Relaxed structures: Cmmm Ta5B6(010) on Cmcm TaB(010)

1 cell of Ta5B6(010) on 1 of TaB(010), with [100] along [001]; the film is strained by +0.3% and −0.3% in the plane and +0.1% along its normal. The learned potential PET-MAD placed the film on the substrate, for up to three pairs of terminations. DFT then relaxed up to 6 Å on each side of the interface, with the rest of the substrate held and the rest of the film rigid, and the same atoms of each slab alone.

The interface (18 B and 16 Ta atoms), relaxed in r2SCAN+rVV10:
34
Lattice="3.1503 0 0 0 3.2729 0 0 0 48" pbc="T T F"
B 0.791 3.272 7.062
Ta 2.366 1.635 7.438
Ta 0.788 3.272 9.341
B 2.363 1.635 10.02
B 0.787 1.636 11.102
Ta 2.363 0 11.821
Ta 0.788 1.637 13.625
B 2.363 0 14.352
B 0.788 0 15.413
Ta 2.363 1.637 16.142
Ta 0.788 0 17.949
B 2.364 1.637 18.674
B 0.789 1.637 19.64
Ta 2.364 0.001 20.541
B 0.789 1.637 21.436
B 2.364 1.637 22.399
Ta 0.789 0.001 23.131
Ta 2.364 1.637 24.939
B 0.789 0.001 25.669
B 2.364 0.001 26.73
Ta 0.789 1.637 27.461
Ta 2.364 0.001 29.268
B 0.789 1.637 29.988
B 2.364 1.637 30.962
Ta 0.789 0.001 31.859
B 2.364 1.637 32.755
B 0.789 1.637 33.73
Ta 2.364 0.001 34.449
Ta 0.789 1.635 36.253
B 2.364 3.271 36.969
B 0.789 3.271 38.053
Ta 2.365 1.634 38.73
Ta 0.792 3.271 40.634
B 2.367 1.634 41.009

The strained slab of Cmmm Ta5B6(010) alone (12 B and 10 Ta atoms), relaxed in r2SCAN+rVV10:
22
Lattice="3.1503 0 0 0 3.2729 0 0 0 34.56" pbc="T T F"
B 0.792 1.64 6.641
Ta 2.366 0.004 7.381
B 0.791 1.64 8.349
B 2.367 1.641 9.311
Ta 0.792 0.004 10.042
Ta 2.367 1.641 11.845
B 0.791 0.004 12.575
B 2.367 0.004 13.636
Ta 0.791 1.641 14.367
Ta 2.367 0.004 16.174
B 0.791 1.641 16.894
B 2.367 1.641 17.868
Ta 0.791 0.004 18.765
B 2.367 1.641 19.661
B 0.791 1.641 20.636
Ta 2.367 0.004 21.355
Ta 0.791 1.639 23.159
B 2.366 0.002 23.875
B 0.791 0.001 24.959
Ta 2.368 1.638 25.636
Ta 0.795 0.001 27.54
B 2.37 1.638 27.915

The interface (18 B and 16 Ta atoms), relaxed in r2SCAN+rVV10:
34
Lattice="3.1503 0 0 0 3.2729 0 0 0 48" pbc="T T F"
B 0.791 3.272 7.062
Ta 2.366 1.635 7.438
Ta 0.788 3.272 9.341
B 2.363 1.635 10.02
B 0.787 1.636 11.102
Ta 2.363 0 11.821
Ta 0.787 1.638 13.627
B 2.362 0.002 14.361
B 0.787 0.002 15.415
Ta 2.362 1.639 16.154
Ta 0.786 0.003 17.956
B 2.361 1.64 18.69
B 0.786 1.64 19.741
Ta 2.361 0.004 20.477
Ta 0.786 1.641 22.279
B 2.361 0.005 23.016
B 0.786 0.005 23.972
Ta 2.361 1.642 24.872
B 0.785 0.006 25.766
B 2.361 0.006 26.74
Ta 0.785 1.642 27.46
Ta 2.361 0.006 29.267
B 0.785 1.642 29.998
B 2.361 1.642 31.059
Ta 0.785 0.006 31.789
Ta 2.361 1.642 33.597
B 0.785 0.006 34.316
B 2.361 0.006 35.291
Ta 0.785 1.642 36.187
B 2.361 0.005 37.065
B 0.787 0.005 38.077
Ta 2.363 1.641 38.735
Ta 0.79 0.004 40.631
B 2.365 1.641 41.011

The strained slab of Cmmm Ta5B6(010) alone (12 B and 10 Ta atoms), relaxed in r2SCAN+rVV10:
22
Lattice="3.1503 0 0 0 3.2729 0 0 0 34.56" pbc="T T F"
B 0.782 1.652 6.701
Ta 2.358 0.016 7.115
Ta 0.782 1.652 9.043
B 2.357 0.016 9.707
B 0.782 0.016 10.716
Ta 2.357 1.652 11.622
B 0.782 0.016 12.512
B 2.357 0.016 13.487
Ta 0.782 1.652 14.206
Ta 2.357 0.016 16.014
B 0.782 1.652 16.744
B 2.357 1.652 17.805
Ta 0.782 0.016 18.536
Ta 2.357 1.652 20.343
B 0.782 0.016 21.063
B 2.357 0.016 22.037
Ta 0.782 1.652 22.934
B 2.357 0.015 23.811
B 0.784 0.015 24.823
Ta 2.36 1.652 25.481
Ta 0.787 0.014 27.377
B 2.362 1.651 27.757

The interface (18 B and 16 Ta atoms), relaxed in r2SCAN+rVV10:
34
Lattice="3.1503 0 0 0 3.2729 0 0 0 48" pbc="T T F"
B 0.791 3.272 6.898
Ta 2.366 1.635 7.274
Ta 0.788 3.272 9.178
B 2.363 1.635 9.856
B 0.787 1.636 10.938
Ta 2.363 0 11.658
Ta 0.788 1.637 13.463
B 2.363 0.001 14.201
B 0.789 0.001 15.252
Ta 2.364 1.638 15.989
Ta 0.789 0.002 17.795
B 2.364 1.639 18.535
B 0.789 1.639 19.58
Ta 2.365 0.003 20.323
Ta 0.79 1.64 22.124
B 2.365 0.003 22.861
B 0.79 0.003 23.91
Ta 2.365 1.64 24.647
Ta 0.79 0.004 26.456
B 2.365 1.64 27.175
B 0.79 1.64 28.15
Ta 2.365 0.004 29.047
B 0.79 1.64 29.943
B 2.365 1.64 30.918
Ta 0.79 0.004 31.637
Ta 2.365 1.64 33.444
B 0.79 0.004 34.175
B 2.365 0.004 35.236
Ta 0.79 1.64 35.967
Ta 2.364 0.002 37.777
B 0.787 1.639 38.5
B 2.363 1.637 39.457
Ta 0.788 0 40.429
B 2.366 1.639 41.17

The strained slab of Cmmm Ta5B6(010) alone (12 B and 10 Ta atoms), relaxed in r2SCAN+rVV10:
22
Lattice="3.1503 0 0 0 3.2729 0 0 0 34.56" pbc="T T F"
B 0.794 1.648 6.561
Ta 2.369 0.011 6.99
Ta 0.794 1.648 8.908
B 2.369 0.011 9.557
B 0.794 0.011 10.673
Ta 2.369 1.648 11.392
Ta 0.794 0.011 13.203
B 2.369 1.648 13.922
B 0.794 1.648 14.897
Ta 2.369 0.011 15.793
B 0.794 1.648 16.69
B 2.369 1.648 17.664
Ta 0.794 0.011 18.384
Ta 2.369 1.648 20.191
B 0.794 0.011 20.922
B 2.369 0.011 21.983
Ta 0.794 1.648 22.713
Ta 2.368 0.01 24.524
B 0.791 1.646 25.247
B 2.367 1.644 26.204
Ta 0.793 0.008 27.176
B 2.37 1.647 27.917
